Relaxed structures from a DFT study of randomly placed Rh vacancies in RhAl (Pm-3m); 6.1 per 100 lattice sites, or 12% of the Rh sites

They can include metastable forms, forms that only their symmetry keeps from distorting, and reference structures, such as a clean host or a free molecule. Many lattices were held, and may come from another functional. Learned potentials proposed many of the starting structures, and made any amorphous part.

A periodic cell (106 Al and 93 Rh atoms), relaxed in PBEsol with the lattice free:
199
Lattice="-0.0024 -11.8064 5.9102 2.9594 -5.9063 -11.828 14.8103 2.9564 2.9586" pbc="T T T"
Al 4.394 -7.418 -10.426
Rh 5.909 -8.862 -8.9
Rh 2.979 -8.817 -8.867
Rh 2.973 -5.893 -8.9
Rh 5.912 -5.874 -8.913
Rh 8.85 -5.905 -8.871
Rh 11.823 -5.884 -8.853
Al 13.389 -4.355 -7.464
Al 16.313 -4.405 -7.513
Al 4.428 -13.368 -7.385
Al 4.451 -10.337 -7.412
Al 7.379 -10.343 -7.411
Al 10.338 -10.331 -7.386
Al 10.342 -7.362 -7.38
Al 13.323 -7.382 -7.386
Al 4.494 -7.321 -7.37
Al 7.341 -7.318 -7.355
Al 4.449 -4.44 -7.373
Al 7.365 -4.434 -7.351
Al 10.357 -4.414 -7.393
Rh 8.843 -11.831 -5.959
Rh 14.837 -5.884 -5.953
Rh 3.022 -17.636 -5.903
Rh 2.934 -14.723 -5.884
Rh 2.975 -11.812 -5.93
Rh 5.916 -11.826 -5.886
Rh 11.794 -11.83 -5.909
Rh 5.924 -8.866 -5.927
Rh 11.829 -8.861 -5.904
Rh 14.829 -8.855 -5.94
Rh 2.983 -8.847 -5.906
Rh 8.854 -8.85 -5.895
Rh 2.966 -5.904 -5.928
Rh 8.882 -5.861 -5.896
Rh 11.867 -5.884 -5.91
Rh 2.955 -2.997 -5.888
Rh 14.827 -2.953 -5.901
Rh 8.884 -2.934 -5.924
Rh 11.868 -2.945 -5.931
Al 4.484 -16.165 -4.493
Al 7.35 -16.184 -4.513
Al 4.46 -13.314 -4.451
Al 16.356 -10.379 -4.512
Al 13.326 -10.336 -4.457
Al 13.335 -7.372 -4.454
Al 16.309 -7.361 -4.46
Al 4.499 -7.318 -4.482
Al 7.341 -7.306 -4.485
Al 16.299 -1.479 -4.451
Al 10.355 -16.232 -4.438
Al 13.387 -13.351 -4.398
Al 7.407 -13.267 -4.407
Al 10.289 -13.236 -4.384
Al 7.44 -10.403 -4.378
Al 10.294 -10.4 -4.389
Al 4.432 -10.336 -4.42
Al 10.362 -7.368 -4.441
Al 1.477 -4.437 -4.414
Al 4.462 -4.428 -4.445
Al 10.332 -4.356 -4.394
Al 13.338 -4.419 -4.442
Al 16.311 -4.417 -4.446
Al 7.454 -4.333 -4.367
Al 10.348 -1.492 -4.41
Al 13.341 -1.478 -4.45
Rh 8.819 -14.779 -2.952
Rh 11.791 -14.742 -2.97
Rh 11.874 -11.813 -2.964
Rh 14.825 -11.771 -2.983
Rh 5.928 -8.854 -2.991
Rh 11.832 -8.865 -2.968
Rh 8.874 -8.847 -2.959
Rh 14.824 -8.831 -3.005
Rh 2.97 -5.917 -2.953
Rh 8.885 -5.902 -2.959
Rh 11.841 -5.889 -2.952
Rh 14.818 -5.899 -2.975
Rh 11.856 -2.933 -2.953
Rh 5.913 -14.763 -2.922
Rh 2.967 -14.741 -2.926
Rh 2.93 -11.793 -2.927
Rh 5.872 -11.82 -2.932
Rh 2.971 -8.833 -2.935
Rh 5.932 -5.88 -2.938
Rh 5.884 -2.999 -2.931
Rh 14.817 -2.972 -2.924
Rh 2.922 -2.948 -2.931
Al 7.391 -13.264 -1.477
Al 13.386 -13.325 -1.546
Al 16.24 -13.327 -1.541
Al 10.306 -13.234 -1.535
Al 7.435 -10.372 -1.521
Al 10.317 -10.388 -1.513
Al 13.332 -10.329 -1.491
Al 16.289 -10.312 -1.47
Al 4.438 -7.366 -1.456
Al 7.413 -7.374 -1.478
Al 10.366 -7.392 -1.467
Al 13.33 -7.387 -1.488
Al 16.306 -7.377 -1.478
Al 7.45 -4.375 -1.502
Al 10.323 -4.366 -1.519
Al 13.342 -4.429 -1.46
Al 16.299 -4.429 -1.469
Al 4.422 -1.467 -1.502
Al 7.425 -1.485 -1.52
Al 10.354 -1.457 -1.488
Al 13.341 -1.471 -1.459
Al 4.485 -13.327 -1.398
Al 1.488 -10.345 -1.359
Al 4.39 -10.276 -1.414
Al 1.526 -7.381 -1.432
Al 4.384 -4.488 -1.415
Al 1.465 -4.422 -1.373
Al 1.42 -1.526 -1.427
Rh 3.009 -11.847 0.011
Rh 5.961 -11.75 0.013
Rh 11.837 -11.811 -0.004
Rh 14.812 -11.806 -0.024
Rh 8.885 -8.892 0.016
Rh 11.847 -8.871 -0.01
Rh 14.802 -8.853 -0.029
Rh 5.933 -8.816 -0.036
Rh 5.942 -5.907 0.017
Rh 8.907 -5.897 -0.002
Rh 11.861 -5.909 0.004
Rh 14.83 -5.922 -0.004
Rh 5.937 -2.952 0.016
Rh 14.826 -2.957 0.048
Rh 2.996 -2.941 0.001
Rh 8.893 -2.928 0.01
Rh 11.853 -2.943 0.003
Rh 2.991 0.022 -0.047
Rh 5.932 0.03 -0.035
Rh 8.882 -0.005 -0.002
Rh 11.859 0.029 0.014
Rh 14.802 -0.019 -0.022
Rh 8.87 -11.834 0.056
Al 7.305 -13.387 1.42
Al 4.462 -13.337 1.449
Al 1.422 -13.223 1.433
Al 1.4 -10.345 1.406
Al 4.38 -4.5 1.435
Al 1.489 -4.442 1.383
Al 10.325 -10.384 1.529
Al 4.456 -10.269 1.461
Al 13.38 -10.293 1.516
Al 16.243 -10.272 1.542
Al 1.417 -7.453 1.512
Al 4.503 -7.442 1.51
Al 7.362 -7.423 1.518
Al 10.373 -7.382 1.472
Al 13.394 -7.45 1.539
Al 7.398 -4.415 1.483
Al 10.371 -4.428 1.492
Al 13.314 -4.433 1.476
Al 4.442 -1.455 1.463
Al 7.389 -1.458 1.486
Al 10.367 -1.465 1.484
Al 13.393 -1.412 1.54
Al 10.423 1.544 1.516
Al 7.365 -10.315 1.584
Al 13.335 1.497 1.585
Rh 5.91 -11.882 2.94
Rh 14.816 -11.841 2.924
Rh 2.919 -11.74 2.936
Rh 2.952 -8.855 2.903
Rh 11.833 -8.874 2.927
Rh 0.013 -5.866 2.934
Rh 5.907 -5.88 2.932
Rh 14.801 -5.878 2.923
Rh 11.856 -11.819 2.96
Rh 8.882 -8.827 2.953
Rh 2.955 -5.98 2.975
Rh 8.865 -5.888 2.958
Rh 11.851 -5.935 2.973
Rh 11.842 -2.975 2.962
Rh 14.796 -2.991 2.974
Rh 5.896 -2.928 2.97
Rh 8.867 -2.936 2.981
Rh 11.817 -0.024 2.954
Al 7.393 -10.334 4.328
Al 10.323 -10.374 4.393
Al 4.474 -10.258 4.386
Al 13.402 -10.274 4.374
Al 1.448 -10.234 4.402
Al 4.436 -7.474 4.441
Al 7.332 -7.438 4.378
Al 10.364 -7.386 4.441
Al 13.454 -7.397 4.437
Al 10.358 -4.441 4.442
Al 13.408 -1.403 4.37
Al 13.37 -4.495 4.492
Rh 5.94 -8.852 5.937
Rh 8.898 -8.867 5.895
Rh 11.878 -8.852 5.863
Rh 11.826 -5.919 5.914
Rh 14.802 -8.893 5.975
Al 13.333 -7.387 7.389

A periodic cell (106 Al and 93 Rh atoms), relaxed in PBEsol with the lattice free:
199
Lattice="-2.9581 11.8218 5.9191 2.9563 -5.9068 11.829 14.7932 2.9565 -0.0013" pbc="T T T"
Al 7.474 1.414 1.425
Al 10.296 1.433 1.418
Al 1.413 1.529 1.425
Al 13.348 4.485 1.44
Al 4.451 1.47 1.488
Al 7.401 4.43 1.463
Al 10.348 4.441 1.485
Rh 8.877 2.943 2.947
Rh 0.003 5.908 2.931
Rh 2.96 5.908 2.933
Rh 5.928 5.919 2.946
Rh 8.864 5.914 2.931
Rh 2.957 0.003 2.968
Rh 5.936 -0.01 2.969
Rh 2.952 2.949 2.954
Rh 5.932 2.95 2.966
Rh 0 2.957 3.005
Rh 11.82 2.986 2.97
Rh 14.782 2.966 2.967
Rh 11.831 5.929 2.988
Al 1.477 -1.478 4.446
Al 1.484 4.436 4.44
Al 4.45 4.433 4.432
Al -1.482 7.378 4.435
Al 1.489 7.389 4.423
Al 4.442 7.381 4.436
Al 10.355 10.34 4.412
Al 4.483 -1.515 4.497
Al 10.408 1.408 4.508
Al 13.231 1.438 4.495
Al 1.478 1.465 4.464
Al 4.449 1.473 4.453
Al 7.397 1.459 4.455
Al 13.301 4.44 4.468
Al 7.453 4.48 4.492
Al 10.298 4.491 4.496
Al 7.447 7.331 4.503
Al 10.288 7.344 4.489
Al 13.311 7.391 4.457
Al 7.332 10.407 4.498
Rh 2.945 -0.013 5.949
Rh 14.799 0.002 5.872
Rh 8.883 2.903 5.889
Rh 14.77 2.937 5.939
Rh 2.983 2.955 5.909
Rh 5.941 2.97 5.949
Rh 11.808 2.995 5.942
Rh -0.009 5.913 5.925
Rh 2.932 5.904 5.92
Rh 5.889 5.883 5.925
Rh 11.848 5.945 5.938
Rh 0.015 8.87 5.933
Rh 2.979 8.874 5.891
Rh 8.862 8.924 5.873
Rh 11.802 8.861 5.931
Rh -0.038 11.846 5.915
Rh 2.927 11.815 5.914
Rh 11.856 11.796 5.904
Rh 8.911 11.854 5.888
Rh 5.884 0.011 5.951
Rh 8.83 -0.043 5.966
Rh 0.044 2.955 5.975
Rh 5.939 8.82 5.961
Al 10.405 -1.425 7.35
Al 1.411 -1.536 7.445
Al 4.482 -1.517 7.399
Al 7.36 -1.527 7.414
Al 13.303 -1.362 7.397
Al 13.299 1.387 7.398
Al 10.345 1.462 7.391
Al 10.251 4.442 7.381
Al 13.307 4.446 7.418
Al 7.497 4.464 7.362
Al 1.491 7.398 7.399
Al 4.446 7.393 7.407
Al 7.491 7.389 7.398
Al 10.228 7.376 7.377
Al 13.308 7.394 7.418
Al -1.497 10.349 7.4
Al 7.393 10.35 7.406
Al 10.281 10.294 7.449
Al 13.306 10.344 7.406
Al 1.476 10.355 7.399
Al 4.51 10.401 7.35
Al 10.345 13.321 7.388
Al 1.544 1.52 7.472
Al 4.39 1.529 7.463
Al 7.45 1.526 7.453
Al 1.554 4.384 7.476
Al 4.405 4.403 7.456
Rh 2.984 -2.986 8.802
Rh 8.858 11.866 8.829
Rh 8.903 -2.983 8.859
Rh 2.967 -0.063 8.904
Rh 5.91 0.014 8.854
Rh 8.843 -0.019 8.9
Rh 11.781 0.015 8.897
Rh 11.834 2.941 8.869
Rh 5.946 2.99 8.888
Rh 14.819 2.987 8.868
Rh 0.045 5.925 8.884
Rh 2.983 5.95 8.909
Rh 5.945 5.921 8.87
Rh 8.859 5.889 8.928
Rh 11.765 5.914 8.865
Rh 14.781 5.952 8.905
Rh -0.01 8.876 8.887
Rh 2.938 8.885 8.867
Rh 5.892 8.886 8.899
Rh 11.837 8.874 8.875
Rh 5.932 11.805 8.942
Rh 11.797 11.821 8.862
Al 4.454 -1.586 10.334
Al 7.344 -1.544 10.287
Al 10.349 -1.49 10.348
Al 13.368 -1.399 10.288
Al 13.382 1.436 10.276
Al 16.274 1.365 10.333
Al 1.522 1.517 10.32
Al 4.405 1.508 10.31
Al 7.41 1.495 10.347
Al 10.302 1.514 10.34
Al 10.323 4.385 10.346
Al 13.314 4.444 10.335
Al 7.434 7.465 10.313
Al 10.295 7.469 10.299
Al 4.425 -4.339 10.358
Al 16.284 -1.374 10.356
Al 7.427 4.404 10.365
Al 1.549 4.453 10.361
Al 4.389 4.464 10.352
Al 1.531 7.403 10.403
Al 4.427 7.4 10.393
Al 13.288 7.409 10.356
Al 4.386 10.291 10.429
Al 7.482 10.349 10.378
Al 13.312 10.341 10.351
Al 10.226 10.363 10.355
Rh 8.905 -2.991 11.818
Rh 11.856 -2.907 11.817
Rh 14.791 -2.916 11.812
Rh 2.969 0.018 11.803
Rh 5.903 -0.004 11.808
Rh 8.851 -0.013 11.807
Rh 11.804 0.048 11.817
Rh 5.862 2.967 11.792
Rh 11.849 2.966 11.78
Rh 14.84 2.956 11.807
Rh 0 5.921 11.836
Rh 5.93 5.906 11.828
Rh 8.895 5.905 11.801
Rh 11.819 5.924 11.813
Rh 14.828 5.936 11.809
Rh 0.04 8.846 11.829
Rh 11.786 8.905 11.828
Rh 5.953 -2.953 11.851
Rh 14.757 0.018 11.864
Rh 5.914 8.845 11.856
Rh 8.884 8.861 11.875
Al 7.436 1.532 13.244
Al 10.293 1.536 13.239
Al 7.45 4.382 13.247
Al 10.302 4.371 13.239
Al 4.392 -1.525 13.251
Al 7.411 -1.475 13.302
Al 16.319 1.432 13.257
Al 1.52 1.519 13.255
Al 4.404 1.519 13.257
Al 13.303 1.499 13.3
Al 4.406 4.449 13.261
Al 13.316 4.429 13.279
Al 1.514 4.452 13.268
Al 1.557 7.383 13.301
Al 4.407 7.378 13.312
Al 7.413 7.377 13.311
Al 10.362 7.388 13.313
Al 13.302 7.405 13.297
Al 13.241 10.384 13.349
Rh 11.812 2.945 14.749
Rh 8.879 5.901 14.74
Rh 2.957 2.953 14.786
Rh 5.919 2.962 14.752
Rh 8.876 2.955 14.83
Rh 14.795 2.959 14.778
Rh 0.01 5.944 14.787
Rh 2.964 5.892 14.759
Rh 5.926 5.901 14.79
Rh 11.827 5.878 14.766
Rh 14.803 5.922 14.758
Rh 8.913 8.885 14.809
Rh 11.839 8.852 14.792
Al 4.389 7.433 16.203
Al 13.313 7.395 16.249
Al 1.472 4.445 16.267
Al 4.436 4.443 16.261
Al 7.463 4.488 16.324
Al 7.468 7.335 16.313
Al 10.31 7.343 16.311
Rh 14.774 8.859 17.739

A periodic cell (106 Al and 93 Rh atoms), relaxed in PBEsol with the lattice free:
199
Lattice="-0.0059 -5.906 11.86 -8.8616 8.8501 5.93 -11.814 -8.8541 -2.9567" pbc="T T T"
Al -13.416 -7.398 -1.498
Al -10.285 -7.441 -1.541
Rh -11.818 -8.879 0.029
Rh -14.786 -5.91 0.042
Rh -11.834 -5.944 -0.022
Rh -8.846 -5.903 -0.028
Rh -8.824 -2.957 0.032
Rh -5.9 -2.95 -0.007
Rh -0.085 0.007 0.048
Al -13.352 -7.455 1.422
Al -4.339 1.488 1.426
Al -10.333 -7.377 1.473
Al -10.322 -4.45 1.471
Al -16.253 -4.418 1.487
Al -13.29 -4.446 1.472
Al -13.278 -1.48 1.468
Al -10.33 -1.494 1.476
Al -7.321 -1.483 1.532
Al -1.561 -1.466 1.526
Al -7.316 -4.382 1.552
Al -4.428 -4.375 1.555
Al -4.433 -1.468 1.616
Rh -11.812 0.035 2.938
Rh -11.831 -8.861 2.979
Rh -8.857 -8.84 2.982
Rh -14.766 -5.93 2.984
Rh -11.812 -5.918 2.962
Rh -8.828 -5.897 2.981
Rh -5.883 -5.921 2.972
Rh -17.737 -2.967 2.967
Rh -14.782 -2.964 2.958
Rh -11.827 -2.956 2.951
Rh -8.846 -2.954 2.997
Rh -14.728 -0.015 2.955
Rh -8.854 -0.033 2.958
Rh -8.82 2.901 2.954
Rh -5.859 2.948 2.95
Al -4.428 -1.505 4.306
Al -16.256 -4.434 4.435
Al -13.302 -4.436 4.442
Al -10.329 -4.437 4.447
Al -13.286 -1.468 4.428
Al -10.334 -1.472 4.435
Al -7.318 -1.485 4.401
Al -1.54 -1.483 4.403
Al -19.155 -1.405 4.385
Al -16.298 -1.406 4.378
Al -7.316 1.41 4.382
Al -4.432 1.397 4.385
Al -16.227 1.484 4.353
Al -10.334 1.485 4.435
Al -13.343 1.558 4.38
Al -13.318 4.432 4.426
Al -7.381 4.423 4.434
Al -13.308 -10.345 4.464
Al -10.358 -10.333 4.48
Al -13.307 -7.399 4.462
Al -10.342 -7.384 4.464
Al -7.307 -7.331 4.529
Al -4.511 -4.486 4.52
Al -7.273 -4.432 4.467
Al -10.328 4.438 4.463
Rh -8.866 -8.848 5.94
Rh -14.789 -5.905 5.949
Rh -11.842 -5.894 5.94
Rh -8.886 -5.915 5.944
Rh -8.834 -2.963 5.933
Rh -0.024 -2.965 5.934
Rh -17.709 -2.936 5.923
Rh -14.769 -2.939 5.908
Rh -11.807 -2.947 5.906
Rh -5.891 -2.898 5.932
Rh -2.981 -2.926 5.896
Rh -17.698 0.005 5.947
Rh -14.763 0.02 5.896
Rh -11.813 0.008 5.9
Rh -8.847 0 5.921
Rh -5.893 -0.002 5.922
Rh -2.974 -0.014 5.923
Rh -5.908 2.917 5.909
Rh -14.767 2.974 5.926
Rh -8.862 2.951 5.917
Rh -11.844 5.88 5.948
Rh -8.876 5.935 5.925
Rh -11.845 -11.789 5.963
Rh -14.776 -8.878 5.981
Rh -11.829 -8.834 5.962
Rh -11.824 2.949 5.961
Al -4.506 -4.5 7.349
Al -16.252 -7.369 7.443
Al -13.298 -7.372 7.439
Al -4.493 -7.43 7.353
Al -7.29 -7.347 7.373
Al -7.321 -4.469 7.352
Al -16.252 -4.413 7.418
Al -13.288 -4.418 7.418
Al -10.329 -4.429 7.419
Al -19.198 -1.472 7.425
Al -16.238 -1.464 7.42
Al -13.296 -1.467 7.394
Al -10.329 -1.474 7.4
Al -7.375 -1.473 7.429
Al -4.429 -1.481 7.429
Al -16.232 1.484 7.411
Al -13.293 1.464 7.412
Al -10.356 1.476 7.421
Al -7.385 1.468 7.409
Al -4.434 1.456 7.419
Al -7.404 4.434 7.396
Al -13.362 -10.417 7.493
Al -10.316 -10.28 7.465
Al -10.281 -7.436 7.484
Al -1.439 -4.497 7.475
Al -10.411 4.479 7.463
Rh -3.045 -5.941 8.847
Rh -11.792 -11.835 8.896
Rh -8.85 -11.776 8.902
Rh -11.859 -8.872 8.91
Rh -14.788 -8.82 8.921
Rh -17.728 -5.89 8.887
Rh -14.756 -5.859 8.92
Rh -11.796 -5.904 8.911
Rh -8.849 -5.898 8.895
Rh -5.962 -5.897 8.917
Rh -17.744 -2.958 8.914
Rh -2.967 -2.993 8.873
Rh -14.764 -2.942 8.882
Rh -11.813 -2.946 8.892
Rh -8.858 -2.94 8.905
Rh -5.898 -2.95 8.927
Rh -14.761 -0.006 8.907
Rh -11.823 -0.043 8.906
Rh -8.876 0.013 8.91
Rh -5.904 -0.001 8.932
Rh -11.855 2.917 8.935
Rh -8.894 2.963 8.868
Rh -5.922 2.958 8.882
Rh -8.863 5.927 8.881
Al -13.36 -10.417 10.326
Al -10.299 -10.298 10.344
Al -7.364 -10.318 10.316
Al -4.504 -7.459 10.283
Al -10.27 -7.447 10.333
Al -7.39 -7.42 10.344
Al -10.412 4.483 10.32
Al -16.238 -7.351 10.4
Al -13.291 -7.371 10.395
Al -1.514 -4.471 10.38
Al -16.245 -4.409 10.396
Al -10.369 -4.39 10.426
Al -7.385 -4.435 10.401
Al -4.389 -4.417 10.426
Al -16.278 -1.494 10.387
Al -13.276 -1.484 10.417
Al -10.361 -1.483 10.416
Al -7.378 -1.476 10.396
Al -10.41 1.42 10.446
Al -7.395 1.478 10.386
Al -7.406 4.435 10.363
Al -19.28 -4.484 10.46
Al -13.227 -4.365 10.456
Al -4.379 -1.55 10.456
Al -13.297 1.446 10.534
Rh -11.807 -8.903 11.845
Rh -3.022 -5.999 11.83
Rh -17.689 -5.879 11.841
Rh -8.855 2.947 11.821
Rh -14.771 -8.84 11.868
Rh -14.733 -5.868 11.894
Rh -11.789 -5.938 11.853
Rh -8.854 -5.91 11.866
Rh -5.896 -5.937 11.887
Rh -17.764 -2.966 11.911
Rh -14.786 -2.953 11.857
Rh -5.923 -2.972 11.881
Rh -8.876 -2.943 11.871
Rh -14.806 -0.099 11.883
Rh -8.86 -0.005 11.876
Rh -5.9 0.002 11.888
Rh -11.779 2.985 11.86
Al -10.388 -4.38 13.292
Al -13.284 -4.307 13.338
Al -10.348 -1.48 13.331
Al -4.385 -1.511 13.307
Al -10.358 1.474 13.343
Al -16.31 -7.303 13.399
Al -19.22 -4.539 13.368
Al -7.314 -4.508 13.392
Al -16.233 -4.42 13.434
Al -16.252 -1.474 13.424
Al -13.328 -1.469 13.372
Al -7.366 -1.477 13.363
Al -7.452 1.545 13.41
Rh -11.805 -2.915 14.836
Rh -11.811 -0.036 14.805
Rh -8.85 -0.026 14.826
Rh -5.91 0.049 14.84
Al -10.313 1.525 16.227
Al -7.413 1.594 16.307
